Relaxed crystal structures

SrZrV2O8 (C2/m), relaxed in r2SCAN+rVV10:
{"group": "C2/m", "cell": {"a": 8.591, "b": 5.741, "c": 7.339, "beta": 91.95}, "sites": [["Sr", "2a", 0, 0, 0], ["Zr", "2c", 0, 0, 0.5], ["V", "4i", 0.3717, 0, 0.7278], ["O", "4i", 0.2374, 0, 0.553], ["O", "4i", 0.2905, 0, 0.9278], ["O", "8j", 0.0182, 0.2453, 0.2897]]}

Cu2ZrCl6 (P-3), relaxed in r2SCAN+rVV10:
{"group": "P-3", "cell": {"a": 6.296, "c": 5.901}, "sites": [["Zr", "1a", 0, 0, 0], ["Cu", "2d", "1/3", "2/3", 0.7651], ["Cl", "6g", 0.3118, -0.0171, 0.2463]]}

Cu2ZrBr6 (P-3), relaxed in r2SCAN+rVV10:
{"group": "P-3", "cell": {"a": 6.651, "c": 6.286}, "sites": [["Zr", "1a", 0, 0, 0], ["Cu", "2d", "1/3", "2/3", 0.7829], ["Br", "6g", 0.3125, -0.018, 0.2473]]}

CsCuZrCl6 (R3m), relaxed in r2SCAN+rVV10:
{"group": "R3m", "cell": {"a": 7.215, "c": 17.837}, "sites": [["Cs", "3a", 0, 0, 0], ["Cu", "3a", 0, 0, 0.3465], ["Zr", "3a", 0, 0, 0.7599], ["Cl", "9b", 0.1635, 0.8365, 0.83], ["Cl", "9b", 0.1763, 0.8237, 0.333]]}

Cu2ZrCl6 (C2), relaxed in r2SCAN+rVV10:
{"group": "C2", "cell": {"a": 6.315, "b": 10.941, "c": 6.247, "beta": 110.65}, "sites": [["Zr", "2a", 0, 0, 0], ["Cu", "4c", 0.1275, 0.3265, 0.3514], ["Cl", "4c", 0.2546, 0.1497, 0.2515], ["Cl", "4c", 0.7616, -0.0043, 0.238], ["Cl", "4c", 0.2367, 0.8264, 0.2428]]}

Cu2ZrBr3Cl3 (P3), relaxed in r2SCAN:
{"group": "P3", "cell": {"a": 6.615, "c": 6.337}, "sites": [["Zr", "1a", 0, 0, 0], ["Cu", "1c", "2/3", "1/3", 0.199], ["Cu", "1b", "1/3", "2/3", 0.7725], ["Cl", "3d", 0.3147, 0.0105, 0.2234], ["Br", "3d", 0.6889, 0.0166, 0.7463]]}

Cu2ZrCl6 (R-3), relaxed in r2SCAN+rVV10:
{"group": "R-3", "cell": {"a": 6.305, "c": 17.696}, "sites": [["Zr", "3a", 0, 0, 0], ["Cu", "6c", 0, 0, 0.254], ["Cl", "18f", 0.3108, -0.0158, 0.0826]]}
